Relaxed point defects in RuC (F-43m)

Each is one defect in a periodic cell, named by the atoms that it adds and removes. Nearby atoms may have rearranged, and its site needn't be the most stable one. Unless it was free, the lattice is the bulk crystal's, which may come from another functional.

One interstitial H atom (C64HRu64, charge +1), loosely relaxed in r2SCAN:
129
Lattice="-9.0627 0 9.0627 0 9.0627 9.0627 -9.0627 9.0627 0" pbc="T T T"
Ru -2.273 2.276 0.007
Ru -4.533 4.533 0.001
Ru -6.792 6.793 0.008
Ru -2.272 0.01 2.271
Ru -4.533 2.267 2.27
Ru -6.794 4.528 2.271
Ru -2.265 4.533 2.268
Ru -9.056 6.793 2.271
Ru -4.534 6.8 2.268
Ru -6.8 9.067 2.266
Ru -9.061 11.329 2.266
C -3.398 3.392 3.401
C -5.665 5.661 3.402
C -7.928 7.929 3.404
C -10.193 10.194 3.404
Ru -6.793 2.269 4.529
Ru -9.064 4.535 4.532
Ru -4.536 4.526 4.528
Ru -11.328 6.799 4.533
Ru -6.798 6.8 4.532
Ru -2.273 6.794 4.524
Ru -13.593 9.063 4.533
Ru -9.063 9.065 4.535
Ru -11.326 11.329 4.533
Ru -6.798 11.332 4.535
C -5.664 3.393 5.668
C -7.929 5.661 5.667
C -3.408 5.653 5.656
C -10.196 7.926 5.669
C -5.668 7.93 5.663
C -12.462 10.194 5.666
C -7.93 10.193 5.668
C -10.193 12.455 5.665
Ru -6.79 0.01 6.791
Ru -9.057 2.278 6.79
Ru -11.33 4.535 6.799
Ru -6.797 4.534 6.8
Ru -2.273 4.528 6.79
Ru -13.595 6.799 6.799
Ru -9.063 6.799 6.8
Ru -4.539 6.794 6.789
Ru -0.017 6.817 6.812
Ru -2.247 9.049 6.817
Ru -11.33 9.065 6.8
Ru -6.799 9.066 6.799
Ru -13.594 11.33 6.801
Ru -9.063 11.33 6.799
C -7.925 3.399 7.935
C -10.196 5.663 7.934
C -5.665 5.659 7.934
C -12.461 7.926 7.934
C -7.93 7.926 7.935
C -3.453 7.928 7.929
H -1.134 7.945 7.917
C -14.724 10.196 7.935
C -10.196 10.191 7.934
C -5.667 10.197 7.931
C -12.462 12.456 7.935
C -7.928 12.456 7.931
C -10.196 14.677 7.931
Ru -2.249 6.818 9.047
Ru -0.021 9.049 9.045
Ru -6.796 2.268 9.066
Ru -9.063 4.534 9.065
Ru -4.531 4.534 9.066
Ru -11.33 6.799 9.066
Ru -6.796 6.8 9.065
Ru -13.595 9.066 9.065
Ru -9.063 9.065 9.066
Ru -4.538 9.073 9.069
Ru -11.329 11.331 9.065
Ru -6.798 11.331 9.063
Ru -9.057 13.592 9.069
C -10.193 3.398 10.204
C -12.463 5.66 10.201
C -7.932 5.664 10.197
C -14.726 7.929 10.202
C -10.196 7.927 10.198
C -5.665 7.926 10.201
C -16.988 10.199 10.2
C -12.462 10.194 10.199
C -7.928 10.195 10.201
C -3.404 10.2 10.205
C -14.727 12.461 10.2
C -10.198 12.458 10.2
C -5.664 12.456 10.199
C -12.462 14.727 10.196
C -7.92 14.715 10.208
C -10.193 16.989 10.25
Ru -6.799 4.538 11.33
Ru -9.064 6.8 11.331
Ru -4.529 6.798 11.328
Ru -11.33 9.066 11.33
Ru -6.797 9.063 11.33
Ru -13.595 11.332 11.331
Ru -9.066 11.332 11.329
Ru -11.331 13.599 11.328
C -10.194 5.657 12.463
C -12.466 7.93 12.461
C -7.926 7.925 12.462
C -14.729 10.196 12.464
C -10.198 10.198 12.46
C -5.663 10.192 12.464
C -16.991 12.459 12.464
C -12.463 12.463 12.463
C -7.93 12.457 12.465
C -14.725 14.729 12.463
C -10.197 14.723 12.465
C -12.462 16.988 12.466
Ru -6.799 6.797 13.596
Ru -13.595 9.068 13.596
Ru -9.057 9.073 13.586
Ru -11.332 11.332 13.595
Ru -18.124 13.596 13.596
Ru -13.595 13.6 13.597
C -10.198 7.929 14.672
C -12.469 10.202 14.72
C -7.923 10.201 14.722
C -14.727 12.461 14.73
C -10.199 12.463 14.724
C -16.99 14.724 14.725
C -12.46 14.727 14.732
C -14.724 16.987 14.726
Ru -13.593 11.329 15.859
Ru -15.863 13.598 15.859
C -10.196 10.254 16.994
C -12.466 12.462 16.993
C -14.726 14.721 16.994
C -16.939 16.99 16.996

One interstitial H atom (C64HRu64, charge -1), relaxed in r2SCAN:
129
Lattice="-9.0627 0 9.0627 0 9.0627 9.0627 -9.0627 9.0627 0" pbc="T T T"
Ru -6.832 6.818 0.036
Ru -9.038 9.021 0.024
H -7.922 7.838 1.135
Ru -9.026 6.817 2.227
Ru -6.821 9.021 2.24
Ru -4.528 2.269 2.264
C -3.396 3.397 3.401
C -5.658 5.655 3.406
C -10.197 10.188 3.401
C -7.934 7.935 3.453
Ru -4.532 0 4.531
Ru -6.801 2.27 4.535
Ru -4.528 4.527 4.537
Ru -6.79 6.797 4.544
Ru -11.326 11.327 4.531
Ru -9.064 9.065 4.555
C -5.664 3.397 5.668
C -7.933 5.657 5.662
C -3.398 5.663 5.668
C -10.2 7.929 5.662
C -5.66 7.938 5.663
C -12.46 10.189 5.667
C -7.924 10.196 5.663
C -10.194 12.458 5.667
Ru -11.325 4.529 6.8
Ru -6.8 4.536 6.8
Ru -2.269 4.526 6.796
Ru -9.063 6.8 6.798
Ru -4.531 6.807 6.795
Ru -11.326 9.061 6.8
Ru -6.797 9.065 6.801
Ru -13.596 11.327 6.8
Ru -9.058 11.33 6.797
C -7.934 3.398 7.928
C -10.195 5.661 7.931
C -5.662 5.666 7.929
C -12.463 7.929 7.927
C -7.931 7.929 7.933
C -3.397 7.939 7.927
C -14.724 10.188 7.931
C -10.196 10.196 7.932
C -5.662 10.198 7.929
C -12.463 12.458 7.934
C -7.924 12.465 7.925
C -10.201 14.718 7.928
Ru -6.797 2.278 9.062
Ru -9.061 4.537 9.066
Ru -4.536 4.536 9.066
Ru -11.328 6.798 9.064
Ru -6.797 6.802 9.064
Ru -2.281 6.797 9.055
Ru -13.569 9.066 9.062
Ru -9.062 9.068 9.066
Ru -4.536 9.066 9.063
Ru -11.331 11.331 9.069
Ru -6.793 11.333 9.063
Ru -9.071 13.569 9.056
C -10.199 3.398 10.193
C -12.464 5.656 10.196
C -7.93 5.667 10.198
C -14.672 7.935 10.193
C -10.196 7.929 10.198
C -5.664 7.929 10.2
C -16.994 10.231 10.195
C -12.465 10.198 10.204
C -7.929 10.199 10.199
C -3.397 10.198 10.19
C -14.723 12.46 10.2
C -10.203 12.466 10.203
C -5.655 12.466 10.192
C -12.459 14.719 10.198
C -7.929 14.655 10.195
C -10.249 16.999 10.197
Ru -9.064 2.278 11.328
Ru -11.325 4.535 11.328
Ru -6.8 4.536 11.327
Ru -13.581 6.796 11.337
Ru -9.064 6.802 11.331
Ru -4.532 6.8 11.33
Ru -11.327 9.065 11.331
Ru -6.797 9.068 11.331
Ru -2.288 9.065 11.329
Ru -13.6 11.332 11.343
Ru -9.065 11.333 11.332
Ru -11.331 13.6 11.344
Ru -6.788 13.572 11.337
C -14.764 10.172 12.428
C -10.198 5.666 12.466
C -12.465 7.937 12.468
C -7.928 7.929 12.464
C -10.198 10.198 12.465
C -5.662 10.198 12.465
C -16.991 12.459 12.467
C -12.463 12.461 12.462
C -7.935 12.466 12.47
C -14.727 14.724 12.463
C -10.189 14.747 12.453
C -12.458 16.993 12.468
Ru -9.061 4.535 13.592
Ru -11.332 6.806 13.598
Ru -6.797 6.799 13.596
Ru -13.602 9.081 13.588
Ru -9.064 9.065 13.591
Ru -15.848 11.333 13.591
Ru -11.33 11.33 13.596
Ru -13.597 13.592 13.593
Ru -9.078 13.603 13.593
Ru -11.334 15.845 13.599
C -10.201 7.939 14.731
C -12.461 10.189 14.728
C -7.937 10.197 14.73
C -14.728 12.46 14.727
C -10.193 12.461 14.728
C -16.991 14.719 14.732
C -12.461 14.717 14.728
C -14.721 16.993 14.731
Ru -9.072 6.796 15.847
Ru -6.795 9.066 15.837
Ru -11.323 9.082 15.867
Ru -13.593 11.33 15.859
Ru -9.076 11.333 15.864
Ru -15.846 13.6 15.859
Ru -13.59 15.845 15.855
C -16.99 16.998 16.94
C -10.158 10.171 17.032
C -12.461 12.46 16.994
C -14.733 14.744 16.999
Ru -11.325 11.333 18.112
Ru -13.594 13.601 18.111

One interstitial H atom (C64HRu64, atomic moments summing to 1 μB), relaxed in r2SCAN:
129
Lattice="-9.0627 0 9.0627 0 9.0627 9.0627 -9.0627 9.0627 0" pbc="T T T"
Ru -2.269 0.007 2.275
Ru -4.535 2.269 2.268
Ru -6.792 4.525 2.27
Ru -9.057 6.795 2.271
C -3.397 3.395 3.399
C -5.664 5.662 3.399
C -7.926 7.933 3.397
C -10.192 10.196 3.398
Ru -4.53 -0.001 4.53
Ru -6.794 2.267 4.528
Ru -2.263 2.267 4.529
Ru -9.064 4.535 4.53
Ru -4.536 4.526 4.526
Ru -11.327 6.8 4.529
Ru -6.797 6.803 4.528
Ru -9.063 9.064 4.531
C -5.664 3.394 5.666
C -7.929 5.664 5.663
C -3.405 5.653 5.656
C -10.196 7.928 5.666
C -5.665 7.933 5.659
C -12.461 10.194 5.663
C -7.93 10.194 5.662
C -10.192 12.459 5.66
Ru -6.784 0.007 6.791
Ru -9.06 2.275 6.79
Ru -4.532 2.266 6.798
Ru -11.328 4.537 6.798
Ru -6.799 4.534 6.797
Ru -2.273 4.518 6.788
Ru -13.594 6.799 6.797
Ru -9.063 6.801 6.796
Ru -4.541 6.795 6.787
Ru -0.025 6.822 6.818
Ru -2.241 9.038 6.818
Ru -11.329 9.066 6.796
Ru -6.8 9.065 6.795
Ru -9.062 11.33 6.795
C -7.927 3.398 7.931
C -10.196 5.666 7.931
C -5.663 5.658 7.929
C -12.46 7.928 7.93
C -7.931 7.928 7.932
C -3.452 7.934 7.926
H -1.134 7.887 7.924
C -14.726 10.196 7.932
C -10.195 10.193 7.931
C -5.666 10.197 7.925
C -12.465 12.46 7.931
C -7.925 12.459 7.926
C -10.193 14.668 7.928
Ru -2.242 6.82 9.034
Ru -0.022 9.04 9.037
Ru -11.334 2.277 9.063
Ru -6.803 2.266 9.067
Ru -13.594 4.535 9.06
Ru -9.065 4.535 9.06
Ru -4.53 4.538 9.067
Ru -15.851 6.794 9.067
Ru -11.33 6.801 9.063
Ru -6.796 6.799 9.06
Ru -13.594 9.064 9.062
Ru -9.062 9.067 9.063
Ru -4.544 9.071 9.063
Ru -11.33 11.331 9.062
Ru -6.796 11.332 9.059
Ru -9.054 13.581 9.067
C -10.195 3.398 10.199
C -12.464 5.663 10.198
C -7.932 5.664 10.193
C -14.728 7.932 10.199
C -10.194 7.928 10.195
C -5.663 7.929 10.198
C -17.009 10.184 10.179
C -12.462 10.195 10.196
C -7.927 10.196 10.197
C -3.405 10.198 10.201
C -14.728 12.461 10.192
C -10.197 12.46 10.199
C -5.663 12.458 10.195
C -12.456 14.736 10.188
C -7.92 14.715 10.204
C -10.195 16.995 10.245
Ru -9.058 2.268 11.322
Ru -11.328 4.535 11.326
Ru -6.8 4.535 11.324
Ru -13.597 6.802 11.328
Ru -9.064 6.8 11.328
Ru -4.531 6.792 11.324
Ru -15.865 9.074 11.321
Ru -11.33 9.065 11.324
Ru -6.798 9.062 11.326
Ru -13.595 11.331 11.327
Ru -9.065 11.331 11.327
Ru -11.335 13.601 11.323
C -10.194 5.657 12.461
C -12.467 7.933 12.46
C -7.926 7.928 12.461
C -14.728 10.192 12.46
C -10.199 10.196 12.459
C -5.663 10.19 12.462
C -16.995 12.46 12.46
C -12.459 12.462 12.46
C -7.93 12.457 12.463
C -14.727 14.727 12.46
C -10.196 14.72 12.46
C -12.463 16.99 12.46
Ru -9.058 4.537 13.593
Ru -11.337 6.795 13.581
Ru -13.591 9.074 13.596
Ru -9.059 9.071 13.578
Ru -15.86 11.331 13.592
Ru -11.335 11.33 13.595
Ru -13.592 13.597 13.595
Ru -15.862 15.855 13.594
C -10.197 7.933 14.67
C -12.447 10.186 14.74
C -7.924 10.196 14.721
C -14.727 12.462 14.729
C -10.198 12.462 14.723
C -16.995 14.732 14.728
C -12.459 14.727 14.728
C -14.726 16.991 14.724
Ru -13.591 11.33 15.851
Ru -15.862 13.601 15.852
C -10.198 10.244 16.991
C -12.466 12.463 16.99
C -14.727 14.72 16.991
C -16.939 16.993 16.993
